Relaxed structures from a DFT study of a Ga dangling bond (backed by three N) near the interface of SiO2 on the polar faces of Al0.25Ga0.75N

They can include metastable forms and reference structures, such as a clean host or a free molecule. Learned potentials proposed many of the starting structures, and made any amorphous part.

A periodic cell (Al20Ga59H5N75O73Si33, net moment 1 μB), relaxed in r2SCAN:
265
Lattice="11.4786 0 0 -0.4415 11.4701 0 0.8757 -0.6175 24.9292" pbc="T T T"
N 2.294 8.827 0.444
N 8.491 7.162 0.482
N 4.62 11.05 0.584
N 9.4 4.143 0.683
N 6.237 4.88 0.745
N 3.29 5.704 0.721
N 0.156 6.433 0.705
N 5.417 7.919 0.684
N 1.03 3.381 0.848
N 10.751 9.552 0.843
N 7.782 10.312 0.839
N 1.876 0.403 0.862
N 10.37 1.119 0.927
N 7.222 1.89 0.866
N 4.13 2.683 0.951
Ga 10.288 7.7 1.231
Ga 4.09 9.287 1.215
Ga 6.789 0.071 1.349
Ga 3.741 0.835 1.309
Ga 11.151 4.686 1.34
Ga 8.027 5.394 1.252
Ga 1.917 7.02 1.268
Ga 7.217 8.502 1.303
Al 1.048 10.054 1.281
Ga 9.01 2.379 1.406
Ga 2.782 3.961 1.427
Al 5.016 6.161 1.376
Al 9.482 10.842 1.437
Al 0.59 1.643 1.457
Ga 5.907 3.156 1.499
N 8.033 5.439 3.241
N 10.272 7.711 3.211
N 4.105 9.216 3.219
N 1.1 9.973 3.199
N 6.774 0.077 3.3
N 3.724 0.843 3.284
N 0.625 1.633 3.321
N 8.973 2.393 3.349
N 11.169 4.679 3.285
N 5.005 6.208 3.277
N 1.971 7.004 3.256
N 7.158 8.474 3.254
N 9.443 10.784 3.309
N 5.908 3.195 3.412
N 2.806 3.986 3.36
Ga 1.948 0.317 3.879
Ga 10.324 1.112 3.932
Ga 4.12 2.642 3.945
Ga 1.03 3.424 3.947
Ga 9.39 4.199 3.924
Al 6.318 4.966 3.92
Al 3.261 5.738 3.907
Ga 0.162 6.472 3.874
Ga 8.514 7.212 3.892
Al 5.423 7.978 3.864
Al 2.381 8.752 3.881
Ga 10.781 9.491 3.864
Ga 7.661 10.263 3.916
Ga 4.572 11.01 3.917
Ga 7.209 1.862 3.967
N 1.937 0.329 5.825
N 6.324 4.964 5.816
N 3.233 5.747 5.809
N 0.185 6.442 5.85
N 8.524 7.236 5.847
N 5.414 8.018 5.778
N 2.404 8.731 5.809
N 10.775 9.502 5.813
N 10.319 1.101 5.867
N 7.191 1.828 5.904
N 4.113 2.639 5.886
N 0.994 3.433 5.878
N 9.441 4.203 5.871
N 7.624 10.3 5.875
N 4.599 10.998 5.885
Al 1.928 6.975 6.418
Al 6.765 0.077 6.485
Ga 3.698 0.83 6.48
Ga 0.617 1.611 6.476
Ga 8.981 2.386 6.457
Ga 5.897 3.176 6.488
Ga 2.78 3.95 6.456
Al 11.183 4.686 6.45
Ga 8.079 5.453 6.515
Ga 5.01 6.238 6.502
Ga 10.303 7.734 6.462
Ga 7.176 8.497 6.497
Al 4.141 9.245 6.453
Ga 1.056 10.02 6.46
Ga 9.433 10.769 6.454
N 11.184 4.654 8.334
N 1.934 6.953 8.317
N 6.763 0.096 8.383
N 3.671 0.874 8.437
N 0.651 1.564 8.421
N 8.979 2.371 8.378
N 5.865 3.215 8.443
N 2.811 3.91 8.393
N 10.279 7.76 8.413
N 4.18 9.222 8.369
N 1.066 10.081 8.429
N 9.443 10.753 8.394
N 8.035 5.432 8.469
N 5.061 6.237 8.499
N 7.136 8.471 8.464
Al 4.116 2.665 8.943
Ga 0.126 6.45 8.933
Ga 2.382 8.747 8.925
Ga 10.311 1.09 8.981
Ga 7.208 1.898 9.025
Ga 1.032 3.38 9.039
Ga 9.418 4.154 9.015
Ga 3.273 5.677 9.034
Ga 7.661 10.271 9.008
Ga 4.562 11.033 9.029
Al 1.957 0.355 9.057
Al 6.319 4.939 9.133
Ga 8.514 7.227 9.107
Ga 10.781 9.522 9.091
Al 5.425 7.998 9.153
N 4.084 2.715 10.78
N 10.3 1.106 10.887
N 9.433 4.092 10.926
N 0.169 6.46 10.853
N 2.365 8.675 10.862
N 7.696 10.279 10.928
N 1.991 0.375 11.008
N 7.255 1.905 10.977
N 0.994 3.294 10.987
N 3.206 5.712 11.022
N 4.534 11.015 11.02
N 6.31 4.917 11.094
N 8.52 7.223 11.054
N 5.346 8.071 11.149
N 10.832 9.563 11.118
Al 1.878 6.942 11.203
Ga 6.795 0.103 11.525
Ga 3.802 0.99 11.512
Ga 11.198 4.658 11.512
Al 0.552 1.526 11.569
Al 9.021 2.361 11.559
Ga 5.817 3.07 11.579
Ga 1.188 10.037 11.607
Ga 9.432 10.821 11.554
Ga 2.75 3.881 11.655
Ga 8.152 5.387 11.658
Ga 7.219 8.53 11.697
Al 3.948 9.327 11.656
Ga 4.976 6.205 11.799
Ga 10.339 7.704 11.771
O 5.067 1.966 13.034
O 2.667 9.763 13.109
O 11.715 0.954 13.192
H 2.796 3.778 13.175
O 11.368 5.172 13.245
O 6.945 -0.072 13.297
O 9.312 2.139 13.254
O 8.663 5.199 13.377
O 7.539 8.91 13.466
O 4.989 6.039 13.628
O 9.087 11.042 13.757
Si 10.296 1.089 13.968
Si 7.504 10.407 14.051
Si 10.061 5.252 14.172
Si 5.204 2.273 14.642
O 3.264 7.703 14.598
Si 3.001 9.287 14.679
O 6.377 3.419 14.755
O 4.393 10.05 14.905
Si 4.134 6.367 14.954
O 3.732 2.72 15.146
O 10.047 6.612 15.097
O 10.172 4.053 15.244
O 2.993 5.238 15.24
O 10.619 1.485 15.499
O 5.615 1.022 15.568
O 6.918 10.474 15.571
O 1.157 3.244 15.682
Si 2.691 3.755 15.821
O 1.89 9.553 15.823
O 7.736 5.615 15.866
Si 5.371 10.919 15.857
Si 11.069 2.977 16.014
Si 7.116 4.095 16.043
Si 8.929 6.703 16.25
O 5.03 6.61 16.324
O 8.626 8.298 16.507
O 10.924 9.669 16.645
O 8.136 3.035 16.718
O 5.917 4.293 17.122
Si 0.969 9.4 17.167
Si 9.471 9.414 17.344
O 4.875 10.566 17.346
O 2.977 3.789 17.39
O 10.622 3.077 17.58
Si 5.58 5.788 17.648
O 8.621 10.773 17.622
O 9.461 6.201 17.7
O 1.069 7.937 17.905
Si 9.06 2.989 18.062
O 1.441 10.537 18.244
O 6.914 6.309 18.462
Si 3.131 4.618 18.746
O 4.384 5.651 18.718
O 9.869 8.926 18.843
Si 5.368 -0.453 18.899
O 8.859 1.614 18.867
Si 8.426 5.808 18.89
Si 8.47 0.059 18.953
O 8.57 4.196 19.042
O 1.823 5.545 18.971
O 4.483 0.897 19.104
O 6.897 -0.065 19.157
Si 1.377 7.071 19.271
Si 1.688 -0.365 19.768
O 3.4 3.442 19.811
O 4.449 9.733 19.788
O 2.1 1.186 19.965
O 2.599 7.822 20.011
Si 3.586 1.861 20.073
Si 9.949 9.853 20.183
O 11.192 10.876 20.184
O 8.899 6.522 20.255
O 11.569 6.897 20.261
O 8.658 10.805 20.262
Si 3.269 9.112 20.719
O 2.15 10.277 20.821
Si 10.177 7.134 21.044
O 10.037 8.727 21.319
O 4.347 1.889 21.495
O 5.789 -0.269 22.078
O 3.645 8.655 22.239
O 10.09 6.451 22.543
Si 5.251 1.148 22.587
O 5.347 4.166 23.236
O 1.554 7.303 23.236
O 6.148 8.626 23.156
O 11.476 4.274 23.28
O 2.752 4.689 23.342
O 6.452 1.921 23.366
O 10.203 1.905 23.376
O 8.78 4.093 23.379
O 7.395 6.242 23.392
O 1.55 0.87 23.492
O 4.678 6.594 23.536
Si 2.698 8.371 23.547
Ga 6.019 10.364 23.521
O 8.206 -0.574 23.561
O 8.734 8.318 23.566
O 10.341 10.337 23.612
O 4.131 0.644 23.728
Ga 7.019 3.703 23.726
Ga 1.191 5.563 23.679
Si 8.954 6.73 23.669
O 2.002 9.853 23.668
Si 10.209 3.45 23.794
Si 4.202 5.061 23.848
Si 6.147 7.224 23.836
Ga 11.284 0.581 23.876
Si 2.718 -0.065 24.03
Si 8.868 9.846 23.995
H 8.06 1.245 24.769
H 1.935 2.753 24.751
H 11.572 9.029 24.751
H 5.097 2.108 24.867

A periodic cell (Al20Ga59H5N75O73Si33, charge +1), relaxed in HSE06:
265
Lattice="11.4786 0 0 -0.4415 11.4701 0 0.8757 -0.6175 24.9292" pbc="T T T"
N 8.505 7.151 0.497
N 2.315 8.814 0.461
N 4.634 11.042 0.608
N 9.417 4.131 0.703
N 3.307 5.691 0.735
N 0.176 6.42 0.725
N 5.431 7.908 0.703
N 6.25 4.866 0.762
N 1.894 0.388 0.883
N 10.382 1.109 0.95
N 7.237 1.878 0.891
N 1.045 3.365 0.87
N 10.767 9.536 0.862
N 7.793 10.301 0.874
N 4.146 2.665 0.971
Ga 10.305 7.685 1.24
Ga 4.105 9.277 1.224
Ga 3.755 0.82 1.329
Ga 8.04 5.381 1.255
Ga 1.936 7.01 1.276
Ga 7.231 8.487 1.312
Al 1.067 10.037 1.286
Ga 6.802 0.06 1.369
Ga 9.025 2.367 1.421
Ga 2.801 3.945 1.432
Ga 11.168 4.672 1.351
Al 5.031 6.147 1.384
Al 9.499 10.83 1.449
Al 0.604 1.624 1.471
Ga 5.92 3.143 1.512
N 10.287 7.689 3.227
N 4.12 9.198 3.232
N 1.115 9.953 3.212
N 6.788 0.057 3.322
N 3.736 0.822 3.304
N 0.638 1.609 3.338
N 11.183 4.659 3.302
N 8.049 5.418 3.251
N 5.021 6.188 3.287
N 1.986 6.984 3.271
N 7.175 8.454 3.266
N 9.459 10.763 3.327
N 8.988 2.371 3.369
N 5.922 3.172 3.427
N 2.821 3.965 3.37
Ga 1.961 0.294 3.886
Ga 10.338 1.089 3.941
Ga 1.045 3.401 3.946
Ga 9.402 4.176 3.926
Al 6.333 4.943 3.919
Al 3.277 5.716 3.906
Ga 0.179 6.451 3.877
Ga 8.525 7.189 3.893
Al 5.438 7.959 3.863
Al 2.398 8.732 3.884
Ga 10.797 9.469 3.863
Ga 7.676 10.242 3.921
Ga 4.587 10.99 3.924
Ga 7.223 1.841 3.977
Ga 4.133 2.622 3.95
N 1.946 0.3 5.841
N 6.339 4.933 5.819
N 3.251 5.714 5.812
N 5.433 7.993 5.779
N 2.419 8.712 5.818
N 10.789 9.474 5.821
N 10.335 1.069 5.887
N 7.206 1.801 5.918
N 4.123 2.609 5.895
N 1.009 3.399 5.881
N 9.45 4.171 5.879
N 0.202 6.414 5.868
N 8.535 7.206 5.855
N 7.644 10.271 5.889
N 4.613 10.976 5.895
Ga 2.79 3.917 6.448
Al 11.194 4.645 6.435
Al 1.958 6.951 6.4
Ga 10.31 7.709 6.446
Al 4.162 9.222 6.442
Al 6.782 0.047 6.485
Ga 3.709 0.8 6.481
Ga 0.63 1.584 6.485
Ga 8.995 2.354 6.462
Ga 5.905 3.146 6.481
Ga 8.09 5.421 6.506
Ga 5.03 6.213 6.482
Ga 7.19 8.47 6.492
Ga 1.063 9.994 6.459
Ga 9.45 10.737 6.461
N 11.19 4.606 8.324
N 1.981 6.932 8.306
N 6.782 0.058 8.387
N 3.675 0.833 8.445
N 0.661 1.539 8.444
N 8.993 2.331 8.392
N 5.866 3.178 8.441
N 2.812 3.871 8.394
N 10.287 7.719 8.413
N 4.206 9.195 8.36
N 1.063 10.046 8.447
N 9.47 10.704 8.417
N 8.042 5.392 8.47
N 5.086 6.209 8.478
N 7.157 8.435 8.469
Ga 0.167 6.409 8.813
Al 4.117 2.624 8.936
Ga 2.413 8.741 8.894
Ga 10.324 1.045 8.988
Ga 7.212 1.864 9.01
Ga 1.038 3.351 9.047
Ga 9.419 4.118 9.002
Ga 3.317 5.629 8.992
Ga 7.679 10.235 9.008
Ga 4.578 11.002 9.016
Al 1.959 0.322 9.065
Al 6.318 4.9 9.116
Ga 8.516 7.181 9.085
Al 5.444 7.967 9.139
Ga 10.794 9.465 9.1
N 0.262 6.425 10.715
N 4.068 2.67 10.778
N 2.402 8.666 10.835
N 10.312 1.032 10.898
N 9.43 4.068 10.931
N 7.722 10.236 10.928
N 1.973 0.332 11.024
N 7.252 1.869 10.96
N 0.966 3.303 11.037
N 3.248 5.673 10.981
Al 1.958 6.924 11.044
N 4.543 10.985 11.01
N 6.285 4.875 11.072
N 8.549 7.158 11.063
N 5.378 8.041 11.139
N 10.844 9.407 11.258
Ga 6.809 0.065 11.504
Ga 3.794 0.943 11.492
Al 9.019 2.311 11.524
Ga 11.175 4.699 11.451
Al 0.542 1.5 11.584
Ga 5.81 3.025 11.57
Ga 2.767 3.864 11.643
Ga 8.094 5.318 11.648
Ga 10.38 7.491 11.568
Al 3.978 9.297 11.64
Ga 1.218 9.986 11.641
Ga 9.449 10.75 11.604
Ga 7.242 8.502 11.698
Ga 4.985 6.185 11.795
O 10.822 5.937 12.911
O 5.07 1.98 13.042
O 2.653 9.72 13.103
O 11.691 0.965 13.21
O 9.266 2.127 13.218
H 2.796 3.816 13.172
O 6.921 -0.144 13.27
O 8.397 5.161 13.423
O 7.616 8.891 13.456
O 4.972 6.115 13.625
O 9.075 11.053 13.764
Si 10.262 1.115 13.956
Si 7.5 10.382 14.047
Si 9.807 5.46 14.111
Si 5.192 2.287 14.649
O 3.246 7.726 14.668
Si 2.968 9.303 14.704
O 6.3 3.486 14.773
O 10.415 4.198 14.89
O 4.333 10.107 14.929
Si 4.126 6.391 14.967
O 9.821 6.744 15.096
O 3.724 2.703 15.175
O 3.006 5.233 15.2
O 10.561 1.615 15.458
O 6.89 10.45 15.55
O 5.658 1.044 15.553
O 1.186 3.258 15.628
Si 2.705 3.77 15.825
O 1.828 9.578 15.812
Si 11.079 3.109 15.881
O 7.621 5.7 15.897
Si 5.363 10.94 15.86
Si 7.04 4.163 16.048
Si 8.77 6.809 16.309
O 4.999 6.602 16.352
O 8.163 3.159 16.62
O 8.506 8.393 16.579
O 10.873 9.665 16.637
O 5.895 4.305 17.183
Si 0.921 9.419 17.169
O 10.595 3.318 17.419
O 2.935 3.857 17.395
Si 9.427 9.482 17.368
O 4.905 10.607 17.36
O 8.611 10.858 17.602
Si 5.54 5.803 17.693
O 9.386 6.278 17.702
O 1.044 7.959 17.903
Si 9.071 3.101 17.974
O 1.377 10.56 18.242
O 6.867 6.344 18.502
O 8.924 1.708 18.751
Si 3.089 4.646 18.776
O 4.345 5.673 18.756
Si 5.395 -0.402 18.911
Si 8.486 0.171 18.923
Si 8.386 5.854 18.912
O 9.832 9.01 18.861
O 8.55 4.244 19.005
O 1.788 5.579 19.017
O 6.913 0.057 19.144
O 4.476 0.924 19.107
Si 1.364 7.119 19.283
Si 1.685 -0.351 19.776
O 3.369 3.452 19.814
O 4.493 9.775 19.798
O 2.094 1.199 19.967
O 2.614 7.868 19.975
Si 3.577 1.875 20.084
Si 9.921 9.924 20.204
O 8.68 10.942 20.24
O 11.209 10.881 20.248
O 8.888 6.549 20.267
O 11.554 7.001 20.278
Si 3.299 9.137 20.706
O 2.183 10.301 20.799
Si 10.151 7.193 21.055
O 9.941 8.778 21.326
O 4.346 1.895 21.5
O 5.803 -0.251 22.106
O 3.65 8.653 22.222
O 10.083 6.489 22.543
Si 5.247 1.161 22.601
O 5.377 4.206 23.233
O 6.14 8.628 23.19
O 11.476 4.293 23.301
O 1.59 7.29 23.257
O 6.436 1.94 23.386
O 10.226 1.909 23.397
O 8.796 4.1 23.411
O 2.774 4.676 23.364
O 7.399 6.242 23.408
O 1.558 0.849 23.531
Si 2.733 8.358 23.549
Ga 6.031 10.37 23.539
O 8.218 -0.579 23.601
O 4.674 6.609 23.566
O 8.719 8.312 23.612
O 4.134 0.65 23.742
Ga 7.031 3.708 23.736
Ga 1.218 5.554 23.695
Si 8.956 6.726 23.685
O 2.042 9.841 23.69
O 10.347 10.324 23.663
Si 10.224 3.451 23.813
Ga 11.29 0.572 23.896
Si 4.22 5.065 23.86
Si 6.154 7.223 23.855
Si 8.873 9.837 24.034
Si 2.735 -0.077 24.052
H 8.076 1.229 24.796
H 1.948 2.724 24.775
H 11.586 9.019 24.772
H 5.121 2.078 24.887

A periodic cell (Al20Ga59H5N75O73Si33, charge +1), relaxed in HSE06:
265
Lattice="11.4786 0 0 -0.4415 11.4701 0 0.8757 -0.6175 24.9292" pbc="T T T"
N 8.499 7.165 0.494
N 2.307 8.826 0.462
N 4.628 11.052 0.603
N 9.409 4.145 0.702
N 3.298 5.705 0.735
N 0.167 6.434 0.724
N 5.425 7.92 0.702
N 6.243 4.88 0.761
N 1.888 0.402 0.883
N 10.376 1.122 0.948
N 7.229 1.892 0.885
N 1.038 3.381 0.867
N 10.761 9.55 0.861
N 7.788 10.309 0.867
N 4.138 2.68 0.967
Ga 10.297 7.699 1.238
Ga 4.098 9.289 1.221
Ga 3.75 0.834 1.322
Ga 11.16 4.687 1.349
Ga 8.033 5.396 1.253
Ga 1.927 7.022 1.275
Ga 7.224 8.498 1.31
Al 1.059 10.052 1.286
Ga 6.796 0.072 1.359
Ga 9.017 2.381 1.415
Ga 2.793 3.96 1.432
Al 5.023 6.161 1.382
Al 9.492 10.843 1.445
Al 0.597 1.641 1.466
Ga 5.913 3.157 1.509
N 10.279 7.708 3.226
N 4.112 9.215 3.23
N 1.107 9.97 3.212
N 6.779 0.075 3.314
N 3.732 0.841 3.299
N 0.632 1.63 3.333
N 11.175 4.679 3.301
N 8.04 5.438 3.251
N 5.011 6.206 3.286
N 1.977 7.001 3.27
N 7.166 8.47 3.266
N 9.451 10.781 3.324
N 8.979 2.392 3.363
N 5.914 3.192 3.424
N 2.813 3.984 3.37
Ga 1.956 0.315 3.876
Ga 10.33 1.111 3.929
Ga 4.127 2.641 3.946
Ga 1.037 3.422 3.945
Ga 9.395 4.196 3.922
Al 6.324 4.963 3.917
Al 3.268 5.736 3.908
Ga 0.17 6.47 3.875
Ga 8.518 7.209 3.894
Al 5.428 7.976 3.862
Al 2.39 8.748 3.882
Ga 10.789 9.487 3.862
Ga 7.665 10.261 3.912
Ga 4.579 11.007 3.919
Ga 7.215 1.859 3.97
N 1.943 0.325 5.831
N 6.328 4.958 5.818
N 3.239 5.74 5.816
N 5.42 8.013 5.78
N 2.41 8.729 5.818
N 10.78 9.497 5.824
N 10.326 1.097 5.873
N 7.197 1.824 5.911
N 4.117 2.634 5.892
N 1.001 3.426 5.881
N 9.445 4.197 5.877
N 0.19 6.439 5.868
N 8.528 7.232 5.861
N 7.63 10.296 5.88
N 4.604 10.995 5.891
Ga 2.785 3.942 6.448
Al 11.188 4.673 6.439
Al 1.942 6.971 6.409
Al 4.149 9.243 6.444
Ga 1.064 10.02 6.446
Ga 9.436 10.768 6.44
Al 6.77 0.073 6.479
Ga 3.704 0.826 6.474
Ga 0.623 1.606 6.471
Ga 8.986 2.379 6.451
Ga 5.899 3.17 6.479
Ga 8.081 5.442 6.499
Ga 5.017 6.234 6.488
Ga 10.306 7.731 6.452
Ga 7.175 8.497 6.481
N 11.189 4.641 8.331
N 1.951 6.95 8.321
N 6.769 0.088 8.382
N 3.675 0.865 8.437
N 0.655 1.559 8.425
N 8.984 2.364 8.378
N 5.867 3.207 8.44
N 2.812 3.9 8.391
N 10.28 7.754 8.44
N 4.185 9.217 8.365
N 1.071 10.078 8.432
N 9.447 10.75 8.393
N 8.034 5.417 8.462
N 5.07 6.232 8.49
N 7.133 8.469 8.458
Al 4.119 2.655 8.933
Ga 0.153 6.429 8.865
Ga 2.395 8.752 8.91
Ga 10.316 1.086 8.973
Ga 7.21 1.893 9.012
Ga 1.04 3.369 9.034
Ga 9.42 4.144 9.002
Ga 3.294 5.659 9.014
Ga 8.48 7.208 9.049
Ga 10.791 9.543 9.042
Ga 7.664 10.268 8.998
Ga 4.567 11.028 9.016
Al 1.963 0.355 9.052
Al 6.315 4.927 9.122
Al 5.424 7.992 9.14
N 4.083 2.705 10.773
N 0.192 6.467 10.814
N 10.308 1.08 10.88
N 9.438 4.088 10.917
N 2.374 8.676 10.851
N 7.708 10.268 10.917
N 1.989 0.364 11.006
N 7.259 1.897 10.965
N 0.986 3.3 10.994
N 3.216 5.7 11.002
N 8.519 7.206 11.039
N 4.536 11.007 11.01
N 6.307 4.91 11.084
Al 1.914 6.942 11.144
N 5.357 8.062 11.142
N 10.837 9.525 11.183
Ga 10.32 7.689 11.327
Ga 6.798 0.097 11.507
Ga 3.806 0.981 11.497
Al 9.027 2.345 11.534
Ga 11.19 4.65 11.517
Al 0.552 1.519 11.559
Ga 5.819 3.057 11.572
Ga 2.758 3.873 11.645
Al 3.96 9.32 11.646
Ga 1.222 10.036 11.628
Ga 9.422 10.819 11.591
Ga 8.136 5.347 11.654
Ga 7.21 8.542 11.691
Ga 4.977 6.199 11.798
O 5.075 1.982 13.03
O 2.657 9.74 13.104
O 11.715 0.938 13.176
O 9.328 2.147 13.225
H 2.793 3.786 13.17
O 11.272 5.389 13.172
O 6.934 -0.113 13.271
O 8.616 5.21 13.376
O 7.598 8.908 13.444
O 4.981 6.067 13.62
O 9.083 11.056 13.724
Si 10.302 1.102 13.952
Si 7.503 10.397 14.041
Si 10.012 5.306 14.164
Si 5.206 2.281 14.642
O 3.266 7.709 14.616
Si 2.99 9.286 14.692
O 6.367 3.434 14.764
O 4.367 10.07 14.91
Si 4.134 6.37 14.958
O 3.735 2.719 15.147
O 9.983 6.661 15.081
O 10.229 4.081 15.175
O 2.999 5.232 15.216
O 5.63 1.024 15.547
O 10.621 1.512 15.473
O 6.907 10.462 15.548
O 1.17 3.246 15.663
Si 2.699 3.76 15.82
O 1.865 9.549 15.816
O 7.717 5.63 15.864
Si 5.367 10.925 15.854
Si 11.082 3 15.99
Si 7.106 4.109 16.049
O 5.025 6.595 16.328
Si 8.889 6.729 16.262
O 8.597 8.319 16.527
O 10.909 9.655 16.641
O 8.157 3.068 16.694
O 5.921 4.292 17.139
Si 0.953 9.397 17.171
O 4.89 10.582 17.347
O 2.969 3.817 17.386
Si 9.461 9.426 17.355
O 10.624 3.111 17.546
O 8.619 10.787 17.617
Si 5.576 5.785 17.661
O 9.445 6.211 17.69
O 1.07 7.94 17.911
Si 9.069 3.009 18.045
O 1.418 10.543 18.236
O 6.911 6.31 18.466
O 4.382 5.65 18.727
O 8.868 1.631 18.836
Si 3.126 4.622 18.756
O 9.864 8.947 18.849
Si 5.38 -0.447 18.905
Si 8.476 0.079 18.947
Si 8.424 5.814 18.891
O 8.578 4.204 19.032
O 1.821 5.55 18.989
O 4.493 0.899 19.11
O 6.906 -0.053 19.156
Si 1.38 7.078 19.28
Si 1.69 -0.367 19.765
O 3.398 3.435 19.802
O 4.462 9.739 19.79
O 2.109 1.18 19.963
O 2.612 7.824 20.003
Si 3.591 1.858 20.076
O 8.906 6.526 20.248
Si 9.947 9.87 20.189
O 11.201 10.874 20.199
O 11.572 6.925 20.271
O 8.672 10.84 20.256
Si 3.279 9.111 20.714
O 2.157 10.27 20.803
Si 10.173 7.149 21.045
O 10.012 8.738 21.319
O 4.347 1.89 21.499
O 5.8 -0.25 22.103
O 3.643 8.656 22.237
O 10.08 6.466 22.542
Si 5.247 1.161 22.6
O 5.366 4.203 23.239
O 6.145 8.632 23.185
O 11.476 4.292 23.304
O 1.572 7.303 23.264
O 6.434 1.942 23.386
O 10.216 1.916 23.4
O 8.788 4.104 23.41
O 2.766 4.691 23.363
O 7.398 6.25 23.408
O 1.554 0.865 23.531
Ga 6.029 10.372 23.534
O 8.214 -0.571 23.601
O 4.676 6.612 23.564
O 8.73 8.321 23.592
Si 2.717 8.369 23.556
O 4.133 0.652 23.742
Ga 7.024 3.713 23.733
Ga 1.208 5.564 23.693
Si 8.955 6.735 23.678
O 2.027 9.852 23.695
O 10.345 10.336 23.658
Si 10.217 3.459 23.812
Ga 11.286 0.582 23.892
Si 4.214 5.073 23.86
Si 6.153 7.229 23.853
Si 8.872 9.844 24.026
Si 2.729 -0.065 24.052
H 8.067 1.244 24.791
H 1.941 2.743 24.772
H 11.581 9.033 24.771
H 5.112 2.097 24.883
